Relaxed point defects in CdMg2Cu3Te6Cs3 (F222)

Each is one defect in a periodic cell, named by the atoms that it adds and removes. Nearby atoms may have rearranged, and its site needn't be the most stable one. Unless it was free, the lattice is the bulk crystal's, which may come from another functional.

One Te vacancy (Cd4Cs12Cu12Mg8Te23, charge -3, atomic moments summing to 0.3 μB), relaxed in HSE06:
59
Lattice="0 -12.6649 0 -9.5041 -6.3325 -7.9832 9.5041 -6.3325 -7.9832" pbc="T T T"
Cd 1.185 -23.987 -14.368
Te -1.628 -14.151 -14.392
Te -1.821 -20.462 -14.298
Te 1.768 -17.624 -14.274
Cs -1.43 -17.349 -12.229
Cs 1.484 -20.721 -12.12
Cs 1.539 -14.393 -12.073
Cs -1.712 -11.014 -12.016
Cs -4.822 -20.553 -11.895
Cs 4.8 -17.536 -11.929
Te -4.378 -17.194 -10.109
Te 1.571 -17.494 -9.66
Te -1.514 -14.149 -9.699
Te 1.544 -11.082 -9.69
Te 4.666 -14.228 -9.627
Te -4.716 -11.137 -9.604
Te 4.686 -7.958 -9.638
Te -1.742 -7.803 -9.575
Cu -3.116 -15.811 -8.187
Mg -6.224 -16.485 -8.065
Cu 6.411 -18.933 -7.996
Mg -3.595 -18.831 -8.003
Cd -0.072 -15.887 -7.998
Cu 3.142 -15.832 -8.015
Mg 6.354 -15.815 -8.042
Cd -9.478 -12.769 -7.972
Cu -6.188 -12.807 -7.987
Mg -3.178 -12.758 -7.963
Cu 0.01 -12.657 -7.999
Mg 3.078 -12.647 -8.008
Cu -3.127 -9.599 -7.992
Cd -0.091 -9.474 -8.013
Cu 3.095 -9.486 -8.013
Cu -0.073 -6.352 -7.958
Mg 3.152 -6.354 -7.993
Cu 6.121 -12.609 -7.922
Mg -6.341 -9.581 -7.945
Mg 6.26 -9.447 -7.893
Cu -6.323 -6.428 -7.521
Te -4.75 -14.487 -6.474
Te -1.702 -17.498 -6.362
Te 4.685 -17.366 -6.402
Te 4.58 -11.031 -6.353
Te 1.564 -14.259 -6.335
Te -1.576 -11.211 -6.305
Te -4.617 -8.172 -6.261
Te 1.554 -7.869 -6.319
Cs -4.875 -4.876 -4.151
Cs 4.767 -7.818 -4.099
Cs -1.578 -14.26 -3.872
Cs -1.529 -7.959 -3.904
Cs 1.576 -11.146 -3.803
Cs 1.539 -4.667 -3.841
Te 1.728 -7.948 -1.676
Te -1.594 -11.073 -1.618
Te -1.668 -4.736 -1.586
Te 1.64 -1.506 -1.392
Cu 0.319 -9.747 -0.368
Cu -0.363 -2.742 -0.323

One Te vacancy (Cd4Cs12Cu12Mg8Te23, charge -4), relaxed in HSE06:
59
Lattice="0 -12.6649 0 -9.5041 -6.3325 -7.9832 9.5041 -6.3325 -7.9832" pbc="T T T"
Te -1.664 -14.143 -14.399
Te -1.834 -20.434 -14.304
Te 1.768 -17.66 -14.292
Cd 1.233 -11.407 -14.336
Cs 1.501 -20.805 -12.257
Cs -1.42 -17.334 -12.237
Cs 1.554 -14.434 -12.081
Cs -1.677 -11.015 -12.045
Cs -4.826 -20.537 -11.876
Cs 4.792 -17.588 -11.907
Te -4.368 -17.17 -10.128
Te 1.561 -17.498 -9.657
Te -1.509 -14.139 -9.71
Te 1.54 -11.075 -9.706
Te 4.646 -14.218 -9.619
Te -4.673 -11.109 -9.629
Te 4.646 -7.956 -9.643
Te -1.758 -7.776 -9.552
Te -7.847 -7.819 -9.286
Cu -8.916 -16.14 -8.374
Cu -3.122 -15.813 -8.195
Mg 6.359 -15.801 -8.053
Cu -6.192 -12.829 -8.106
Cu 6.421 -18.908 -8.026
Mg -6.276 -16.625 -8.049
Cd -0.093 -15.89 -8.003
Cu 3.13 -15.829 -8.015
Mg -3.17 -12.746 -7.966
Cu 0.022 -12.654 -8.017
Mg 3.056 -12.634 -8.007
Cu -3.07 -9.635 -7.993
Cd -0.084 -9.46 -8.019
Cu 3.047 -9.484 -8.007
Mg 3.138 -6.349 -7.984
Mg -3.712 -18.809 -7.95
Cu 6.092 -12.581 -7.923
Mg -6.301 -9.595 -7.912
Mg 6.217 -9.435 -7.89
Cu -0.082 -6.351 -7.944
Cu -6.267 -6.53 -7.248
Te -4.777 -14.483 -6.539
Te -1.721 -17.498 -6.362
Te 4.688 -17.356 -6.411
Te 1.557 -14.26 -6.338
Te -1.527 -11.24 -6.307
Te 4.542 -11.02 -6.34
Te 1.551 -7.854 -6.304
Te -4.517 -8.302 -6.192
Cs 4.745 -7.785 -4.083
Cs -4.869 -4.898 -4.145
Cs -1.521 -7.941 -3.899
Cs 1.514 -4.558 -3.864
Cs -1.601 -14.237 -3.848
Cs 1.585 -11.121 -3.693
Te 1.665 -7.75 -1.861
Te -1.595 -11.039 -1.638
Te -1.722 -4.705 -1.582
Cu -0.385 -2.733 -0.329
Cd 0.019 -6.441 -0.03
